Relaxed surfaces of GeGa2O5 (C2/c)

Miller indices refer to the conventional cell with roughly a = 9.8 Å, b = 5.0 Å, c = 6.9 Å, beta = 111.7°. A slab's termination, or an adsorbate's site, needn't be the most stable one. Unless it was free, the lattice is the bulk crystal's, which may come from another functional.

A (001) slab (16 Ga, 8 Ge and 40 O atoms), relaxed in r2SCAN:
64
Lattice="5.5116 0 0 -1.1113 8.8118 0 0 0 26.7485" pbc="T T F"
O 2.359 0.744 6.707
O 4.181 7.409 7.197
Ge 0.101 8.423 7.36
O 4.766 2.46 7.568
O 1.053 6.946 7.775
Ga 3.356 1.51 8.109
O 3.339 5.272 8.421
Ga -0.369 5.868 8.521
Ga 2.738 7.109 8.546
O 0.931 0.582 8.803
Ga 0.523 2.568 8.814
O 0.706 4.474 9.045
O 3.904 0.056 9.231
O 2.391 2.698 9.344
Ge 2.38 4.529 9.842
O -0.848 7.037 9.972
Ge 5.483 0.045 10.283
O 2.166 6.349 10.416
O -0.064 1.941 10.564
O 3.872 4.458 10.928
O 1.597 0.123 11.22
Ga 3.988 6.241 11.626
O 1.325 3.802 11.685
Ga 1.737 1.882 11.822
Ga 4.758 3.14 11.848
O 3.403 8.305 11.819
Ga 1.488 7.516 11.858
O 0.188 6.248 12.398
O 3.471 1.898 12.464
O 2.698 5.971 13.052
O 0.46 1.54 13.221
Ge 1.152 4.926 13.271
Ge 4.359 0.578 13.477
O -0.461 3.965 13.527
O 1.701 8.346 13.696
O 2.04 3.607 14.284
O 4.212 8.069 14.351
Ga 0.753 2.365 14.9
Ga 3.774 3.623 14.926
O 0.996 6.012 14.929
Ga 2.911 6.801 14.89
O 4.186 1.703 15.063
Ga 0.411 8.076 15.123
O 3.914 5.382 15.529
O 1.639 1.047 15.821
O 0.063 3.564 16.185
O 2.233 7.967 16.333
Ge 0.027 5.46 16.466
O -0.264 7.28 16.776
Ge 3.131 0.976 16.907
O 3.12 2.807 17.405
O 1.606 5.449 17.517
O 4.805 1.031 17.704
Ga 4.988 2.937 17.935
O 4.58 4.923 17.946
Ga 1.662 7.208 18.203
Ga -0.744 8.449 18.227
O 2.172 0.233 18.328
Ga 2.154 3.995 18.64
O 3.346 7.371 18.973
O 0.745 3.045 19.181
Ge 4.299 5.894 19.389
O 0.219 6.907 19.551
O 3.152 4.761 20.042

A (001) slab (8 Ga, 4 Ge and 20 O atoms), relaxed in r2SCAN with the first 13 atoms held:
32
Lattice="4.9247 0 0 -2.4623 4.931 0 0 0 26.119" pbc="T T F"
Ga 2.434 2.016 10.718
O 3.991 0.615 10.848
Ga -0.028 4.145 10.979
O -1.722 3.502 11.525
O 1.619 0.944 12.154
Ge 0 0 12.449
O 0.843 3.987 12.745
O 4.185 1.429 13.374
Ga 2.491 0.786 13.92
O -1.529 4.316 14.051
Ga 0.028 2.915 14.181
O 1.722 2.272 14.727
O 0.843 4.645 15.356
O -1.075 3.82 6.789
O 1.193 1.806 7.568
Ga 2.181 0.174 7.744
Ga 2.413 3.227 7.705
O 1.558 4.891 8.105
O 3.381 2.31 9.064
Ge -0.026 1.301 9.168
O 1.526 0.257 9.549
O 0.789 2.709 10.101
Ge 2.466 3.724 15.618
O -0.868 2.767 15.97
O 0.749 0.19 16.645
Ga -0.083 4.292 17.099
O 1.521 3.05 17.214
Ga 0.026 1.53 17.72
O 3.274 0.746 18.022
Ge 2.478 2.278 18.562
O -0.937 3.155 18.585
O 1.099 1.59 19.308

A (10-1) slab (32 Ga, 16 Ge and 80 O atoms), relaxed in r2SCAN:
128
Lattice="9.8494 0 0 4.9247 9.7879 0 0 0 26.8455" pbc="T T F"
O 5.999 9.625 6.913
O 6.497 4.683 7.014
O 4.075 3.384 7.749
O 9.118 3.716 7.741
O 13.126 8.575 7.661
O 8.317 8.259 7.768
Ga 4.988 5.205 7.898
Ga 2.467 0.409 7.958
O 6.78 2.137 8.136
O 5.494 7.094 8.174
Ge 5.016 8.894 8.173
Ga 7.526 0.481 8.311
O 1.784 2.252 8.272
O 10.648 7.08 8.259
Ge 7.405 3.988 8.368
Ga 9.781 5.446 8.38
O 3.172 5.572 8.438
O 4.27 0.676 8.517
O 9.235 0.764 8.824
Ge 2.647 3.786 8.768
Ge 9.709 8.666 8.795
Ga 5.099 2.318 8.997
O 8.079 5.675 8.966
Ga 7.163 7.274 9.001
Ga 12.418 7.262 9.031
Ga 9.928 2.451 9.073
O 5.795 4.256 9.446
O 6.559 9.183 9.424
O 11.342 9.251 9.407
O 10.878 4.409 9.475
O 8.399 3.256 10.185
O 13.717 8.128 10.217
O 3.429 3.267 10.303
O 8.931 8.165 10.332
O 5.794 2.073 10.869
O 6.501 7.017 10.91
O 10.728 2.16 10.961
O 11.44 7.013 10.965
Ga 4.988 4.143 11.236
Ga 7.326 9.04 11.249
Ga 9.877 4.115 11.339
Ga 12.293 8.976 11.306
O 3.2 0.922 11.521
O 8.119 0.895 11.504
O 4.171 5.796 11.507
O 9.134 5.806 11.58
Ge 7.41 2.595 11.733
Ge 4.889 7.499 11.745
Ge 2.464 2.601 11.882
Ge 9.862 7.493 11.896
O 6.681 4.278 12.039
O 5.629 9.185 12.042
O 11.576 4.293 12.125
O 10.604 9.185 12.097
Ga 4.905 1.066 12.334
Ga 7.404 5.973 12.328
Ga 9.81 1.068 12.35
Ga 12.342 5.961 12.375
O 4.115 3.081 12.67
O 9.001 3.052 12.687
O 8.206 7.979 12.687
O 13.159 7.957 12.711
O 6.46 1.972 13.363
O 5.843 6.874 13.388
O 1.544 1.982 13.458
O 10.777 6.885 13.483
O 4.077 0.9 14.135
O 9.03 0.878 14.158
O 3.272 5.776 14.175
O 8.235 5.805 14.159
Ga 4.894 2.895 14.471
Ga 9.832 2.884 14.517
Ga 7.426 7.789 14.495
Ga 12.331 7.791 14.511
O 5.661 4.564 14.721
O 11.557 9.459 14.749
O 10.556 4.579 14.806
O 6.683 9.46 14.803
Ge 7.375 1.364 14.95
Ge 4.923 6.256 14.963
Ge 2.498 1.358 15.1
Ge 9.826 6.262 15.112
O 3.216 3.06 15.338
O 8.102 3.05 15.266
O 4.187 7.935 15.324
O 9.117 7.962 15.341
Ga 7.359 4.742 15.506
Ga 9.868 9.668 15.54
Ga 2.399 4.714 15.61
Ga 4.986 9.605 15.596
O 5.796 1.844 15.88
O 10.735 1.84 15.936
O 6.509 6.697 15.884
O 11.442 6.783 15.977
O 8.306 0.692 16.513
O 3.958 5.59 16.542
O 3.52 0.729 16.629
O 8.837 5.601 16.66
O 6.359 4.448 17.37
O 11.442 4.601 17.399
O 10.819 9.393 17.438
O 5.753 9.461 17.421
Ga 4.818 1.595 17.814
Ga 10.073 1.582 17.844
Ga 7.309 6.406 17.773
Ga 12.137 6.539 17.848
O 9.158 3.182 17.879
O 8.001 8.093 18.021
Ge 7.527 0.191 18.051
Ge 4.74 5.07 18.078
O 12.967 8.181 18.329
O 4.215 3.285 18.407
Ga 7.455 3.411 18.465
Ge 9.832 4.869 18.477
Ga 9.71 8.376 18.535
O 6.589 1.777 18.587
O 5.603 6.605 18.573
O 1.893 1.763 18.671
O 10.456 6.72 18.71
Ge 7.296 9.751 18.672
Ga 2.399 3.652 18.947
Ga 4.92 8.448 18.887
O 8.919 0.598 19.077
O 8.119 5.141 19.104
O 3.312 5.473 19.097
O 4.11 0.282 19.185
O 10.739 4.173 19.831
O 6.312 9.019 19.932

A (31-4) slab (28 Ga, 14 Ge and 70 O atoms), relaxed in r2SCAN:
112
Lattice="8.8816 0 0 0.0135 10.9569 0 0 0 25.9762" pbc="T T F"
O 2.679 7.621 7.005
O 7.015 6.018 7.594
O 2.63 10.214 7.567
O 1.12 1.467 7.866
O 8.592 3.72 7.908
O 1.703 5.136 8.003
Ga 8.78 5.77 8.028
Ge 1.864 8.763 8.121
O 3.148 2.849 8.183
Ga 3.039 6.343 8.19
O 0.276 7.786 8.235
Ga 3.013 0.861 8.321
Ge 1.403 3.266 8.302
Ga 8.657 0.425 8.53
O 7.162 10.158 8.524
O 4.955 1.129 8.579
Ge 6.341 5.795 9.195
O 4.532 6.177 9.211
O 5.984 3.976 9.349
O 7.509 1.502 9.474
Ga 8.023 8.669 9.527
O 0.667 10.022 9.463
Ga 4.606 2.709 9.606
O 2.72 7.993 9.557
Ge 6.135 0.212 9.75
Ga 7.735 3.325 9.658
O 6.505 7.558 9.808
O 8.146 5.379 9.863
Ga 4.72 8.062 10.039
O 1.01 3.294 10.091
O 4.789 9.895 10.05
O 2.758 1.059 10.226
O 3.527 3.548 10.916
O 5.293 1.351 11.046
O 2.008 5.967 11.066
O 0.252 8.07 11.147
O 7.316 10.251 11.117
Ga 0.453 4.932 11.345
Ge 2.097 2.363 11.378
Ge 2.1 7.815 11.411
Ga 0.508 10.315 11.415
Ga 3.735 10.809 11.365
O 7.634 3.442 11.649
Ga 3.745 5.274 11.587
O 3.976 7.459 11.644
O 2.29 9.646 11.64
O 0.643 1.213 11.694
O 5.662 5.557 11.81
O 1.34 3.657 12.517
O 3.171 1.515 12.718
O 8.268 5.76 12.66
O 6.678 8.215 12.721
O 4.955 10.351 12.808
Ga 8.373 2.107 12.872
Ga 5.24 1.562 13.007
Ge 6.841 4.572 12.988
Ga 8.442 7.582 12.97
Ge 6.848 10.051 12.988
Ga 5.309 7.038 13.105
O 8.741 9.751 13.168
O 7.005 0.93 13.255
O 5.414 3.385 13.316
O 1.629 7.63 13.258
O 3.461 5.488 13.459
O 8.02 3.588 14.166
O 0.825 1.686 14.332
O 6.048 5.703 14.327
O 4.158 7.932 14.282
O 2.524 10.456 14.336
Ga 1.056 3.871 14.39
Ge 2.7 1.33 14.566
Ga 4.347 4.213 14.632
Ge 2.704 6.782 14.598
Ga 1.079 9.293 14.611
Ga 4.306 9.787 14.561
O 4.548 1.075 14.829
O 2.793 3.177 14.91
O 8.389 7.794 14.93
O 6.38 9.851 14.859
O 1.273 5.597 15.06
O 2.043 8.086 15.75
Ga 0.081 1.082 15.937
O 3.79 5.851 15.885
O 0.025 10.207 15.926
O 5.536 3.766 16.113
O 7.177 1.587 16.169
Ge 7.548 8.933 16.226
Ga 5.947 5.82 16.318
Ga 5.659 0.476 16.449
O 2.08 1.152 16.419
Ga 0.195 6.436 16.37
O 6.174 7.642 16.503
O 4.147 10.079 16.513
O 7.698 5.169 16.627
O 0.268 2.967 16.765
Ge 7.341 3.35 16.781
O 8.727 8.015 17.398
Ga 5.025 8.72 17.446
O 6.534 9.944 17.453
O 4.524 1.359 17.741
Ge 3.397 5.879 17.674
Ga 1.788 8.284 17.656
Ga 1.761 2.801 17.786
O 1.652 6.295 17.793
Ge 2.937 0.382 17.856
Ga 4.902 3.375 17.948
O 3.097 4.009 17.973
O 5.09 5.425 18.068
O 3.68 7.678 18.111
O 6.667 3.127 18.382
O 2.184 9.888 18.409
O 2.121 1.524 18.971

A (31-1) slab (16 Ga, 8 Ge and 40 O atoms), relaxed in r2SCAN with the first 25 atoms held:
64
Lattice="7.2927 0 0 3.1277 7.8445 0 0 0 25.3562" pbc="T T F"
O 9.538 6.11 10.527
Ga 3.131 4.233 10.84
O 4.674 7.07 11.037
Ga 4.913 1.523 11.213
O 6.116 3.082 11.375
O 8.632 4.004 11.64
Ge 8.025 5.8 11.722
O 7.418 7.595 11.803
O 6.807 0.673 12.069
Ga 8.01 2.232 12.231
O 4.084 4.529 12.407
Ga 5.626 7.366 12.604
O 2.188 1.355 12.949
O 6.512 5.489 12.917
Ge 5.63 3.755 13.081
O 4.747 2.02 13.245
O 9.071 6.154 13.213
Ga 5.633 0.144 13.559
O 7.176 2.981 13.755
Ga 3.25 5.277 13.932
O 4.453 6.836 14.094
Ge 3.235 1.71 14.44
O 6.97 7.759 14.359
O 2.627 3.505 14.522
O 5.144 4.428 14.787
O 3.811 4.853 6.867
O 8.533 6.913 7.197
Ga 2.729 6.062 7.68
O 3.9 2.149 7.865
Ge 4.657 3.771 7.957
O 6.355 3.472 8.054
Ga 4.742 0.4 8.186
O 3.755 7.162 8.708
O 3.011 0.156 8.858
O 1.792 3.563 8.884
Ge 2.412 1.89 9.172
O 4.415 4.669 9.488
Ga 5.422 6.344 9.549
O 5.741 0.784 9.672
Ga 7.304 3.632 9.664
O 0.852 1.628 10.142
O 6.996 5.463 10.127
Ge 10.367 7.748 10.371
O 3.419 2.363 10.575
Ga 6.331 5.988 14.947
O 6.691 0.493 15.013
Ga 8.038 3.203 15.352
O 1.806 1.412 15.613
O 7.806 5.065 15.608
Ge 3.988 7.48 15.816
O 4.366 2.131 15.995
O 3.05 5.774 16.008
Ga 3.758 3.887 16.177
O 5.511 6.665 16.492
Ga 5.976 1.201 16.608
O 7.152 2.674 16.934
O 8.243 7.436 16.991
Ge 8.675 5.572 17.111
O 2.249 3.828 17.337
O 0.322 0.257 17.425
Ga 1.506 1.774 17.618
Ga 6.624 7.243 17.936
O 7.48 5.62 18.428
O 2.853 0.978 18.53
